Relaxed structures from a DFT study of a free-standing 0.59 nm diameter [110] nanowire of RhSi (P213); 14 atoms per repeat

They can include metastable forms, forms that only their symmetry keeps from distorting, and reference structures, such as a clean host or a free molecule. Many lattices were held, and may come from another functional.

A wire (7 Rh and 7 Si atoms), relaxed in PBEsol:
14
Lattice="6.6266 0 0 0 16.6 0 0 -8.3 14.376" pbc="T F F"
Rh 3.297 5.057 5.447
Rh 6.61 2.253 5.599
Si 5.471 4.2 5.795
Si 1.709 3.548 6.323
Rh 0.478 5.783 6.519
Rh 4.029 2.513 6.63
Si 4.824 6.48 6.617
Si 2.813 5.619 7.653
Rh 1.678 1.722 7.813
Si 6.128 2.531 7.855
Rh 5.029 4.615 8.249
Rh 1.158 4.274 8.619
Si 3.219 3.171 8.741
Si 6.599 6.335 8.771

A wire (7 Rh and 7 Si atoms), relaxed in PBEsol:
14
Lattice="6.6266 0 0 0 16.6 0 0 -8.3 14.376" pbc="T F F"
Rh 6.6 2.196 5.609
Si 5.507 4.158 5.762
Rh 3.336 5.253 5.818
Si 5.237 6.566 5.796
Si 1.675 3.535 6.356
Rh 3.992 2.518 6.6
Rh 0.567 5.737 6.628
Rh 1.639 1.717 7.808
Si 6.069 2.512 7.866
Si 2.736 5.616 7.989
Rh 4.946 4.704 8.059
Si 3.192 3.159 8.731
Rh 1.04 4.197 8.776
Si 6.512 6.231 8.832

A wire (7 Rh and 7 Si atoms), relaxed in r2SCAN:
14
Lattice="6.6266 0 0 0 16.6 0 0 -8.3 14.376" pbc="T F F"
Rh 3.297 5.047 5.412
Rh 0.018 2.287 5.573
Si 5.463 4.203 5.812
Si 1.732 3.552 6.342
Rh 0.451 5.813 6.509
Rh 4.036 2.495 6.635
Si 4.799 6.475 6.638
Si 2.831 5.606 7.624
Rh 1.662 1.712 7.846
Si 6.133 2.524 7.838
Rh 5.028 4.582 8.281
Rh 1.179 4.301 8.607
Si 3.214 3.158 8.748
Si 6.572 6.346 8.766
